Relaxed structures from a DFT study of perovskite SrHfO3 with 1 Ga for Hf and 1 interstitial H in 8 formula units; lowest arrangement found, stress-free

They can include metastable forms, forms that only their symmetry keeps from distorting, and reference structures, such as a clean host or a free molecule. Many lattices were held, and may come from another functional. Learned potentials proposed many of the starting structures, and made any amorphous part.

A crystal, started in the perovskite structure (1 Ga, 1 H, 7 Hf, 24 O and 8 Sr atoms), relaxed in PBEsol with the lattice free:
41
Lattice="8.1444 -0.0112 -0.0339 -0.0112 8.1172 0.0353 -0.0338 0.0352 8.095" pbc="T T T"
O 1.767 2.254 0.003
O 2.404 5.863 0.021
Sr 0.058 0.158 0.072
Sr 0.032 4.126 0.152
O 0.01 6.32 1.646
O 5.79 0.001 1.696
O 2.384 0.006 1.8
O 4.081 2.419 1.794
Hf 6.109 2.035 2.019
Hf 2.039 6.089 2.03
Hf 6.12 6.079 2
Hf 2.065 2.037 2.06
O 0.015 1.68 2.268
O 1.718 4.065 2.291
O 6.468 4.057 2.295
O 4.079 5.856 2.403
Sr 4.091 7.959 3.851
O 5.76 1.741 4.036
Sr 4.01 3.974 4
O 6.434 6.404 4.038
O 2.45 1.82 4.14
O 1.704 6.335 4.062
Sr 0.076 0.113 4.222
Sr 0.037 4.243 4.167
H 3.698 1.769 5.315
O -0.002 2.281 5.723
O 5.807 4.077 5.756
O 4.051 6.426 5.814
O 2.253 4.054 5.889
Hf 6.189 2.067 6.028
Ga 1.845 2.101 6.148
Hf 2.012 6.132 6.097
Hf 6.092 6.115 6.07
O 6.375 0.032 6.346
O 1.733 0.074 6.312
O 4.02 1.829 6.269
O -0.024 5.806 6.354
Sr 3.986 3.972 7.894
Sr 4 8.031 7.992
O 6.321 2.348 8.059
O 5.731 5.809 8.084

A crystal, started in the perovskite structure (1 Ga, 1 H, 7 Hf, 24 O and 8 Sr atoms), relaxed in r2SCAN+rVV10 with the lattice free:
41
Lattice="8.1533 -0.0088 -0.0256 -0.0088 8.1235 0.022 -0.0257 0.0221 8.0981" pbc="T T T"
O 2.393 5.886 0.01
Sr 0.062 0.141 0.056
Sr 0.041 4.117 0.119
O 5.81 0 1.71
O 0.012 6.321 1.655
O 2.368 0.003 1.82
O 4.085 2.394 1.802
Hf 6.115 2.034 2.024
Hf 2.041 6.091 2.02
Hf 6.13 6.082 1.998
Hf 2.065 2.036 2.057
O 0.013 1.699 2.261
O 1.734 4.065 2.259
O 6.455 4.058 2.298
O 4.085 5.862 2.375
Sr 4.088 7.968 3.86
O 5.777 1.743 4.046
Sr 4.021 3.991 4.005
O 6.434 6.4 4.035
O 2.416 1.836 4.138
O 1.725 6.313 4.054
Sr 0.084 0.097 4.202
Sr 0.046 4.212 4.154
H 3.753 1.788 5.335
O 0.009 2.259 5.754
O 5.846 4.07 5.761
O 4.064 6.391 5.805
O 2.243 4.043 5.903
Hf 6.209 2.06 6.039
Ga 1.863 2.084 6.138
Hf 2.024 6.124 6.089
Hf 6.106 6.112 6.067
O 1.771 0.066 6.292
O 4.032 1.843 6.277
O -0.015 5.832 6.345
O 6.361 0.025 6.353
Sr 3.999 3.975 7.919
Sr 4.012 8.046 7.996
O 1.762 2.254 8.09
O 6.321 2.336 8.068
O 5.763 5.806 8.083

A crystal, started in the perovskite structure (1 Ga, 1 H, 7 Hf, 24 O and 8 Sr atoms), relaxed in LDA with the lattice free:
41
Lattice="8.0684 -0.0111 -0.0355 -0.0111 8.0451 0.0381 -0.0354 0.038 8.0272" pbc="T T T"
O 1.754 2.245 0.005
O 2.398 5.798 0.023
Sr 0.056 0.168 0.077
Sr 0.03 4.093 0.164
O 0.011 6.271 1.614
O 5.725 0.002 1.666
O 2.38 0.008 1.773
O 4.044 2.422 1.787
Hf 2.048 2.02 2.046
Hf 6.052 2.018 2.002
Hf 2.021 6.036 2.014
Hf 6.064 6.025 1.983
O 0.017 1.648 2.248
O 1.687 4.029 2.289
O 6.428 4.022 2.287
O 4.043 5.797 2.399
Sr 4.057 7.884 3.813
O 5.705 1.711 4.001
Sr 3.969 3.932 3.967
O 1.676 6.294 4.03
O 6.387 6.363 4.005
O 2.437 1.792 4.112
Sr 0.035 4.216 4.149
Sr 0.075 0.125 4.2
H 3.631 1.745 5.242
O -0.001 2.263 5.678
O 5.745 4.044 5.693
O 2.232 4.017 5.831
O 4.012 6.38 5.758
Hf 6.123 2.05 5.977
Hf 1.992 6.081 6.049
Hf 6.033 6.063 6.022
Ga 1.829 2.086 6.105
O 3.971 1.812 6.201
O 6.315 0.034 6.311
O 1.713 0.081 6.271
O -0.024 5.748 6.314
Sr 3.948 3.927 7.817
Sr 3.963 7.959 7.912
O 6.256 2.346 7.991
O 5.664 5.744 8.017
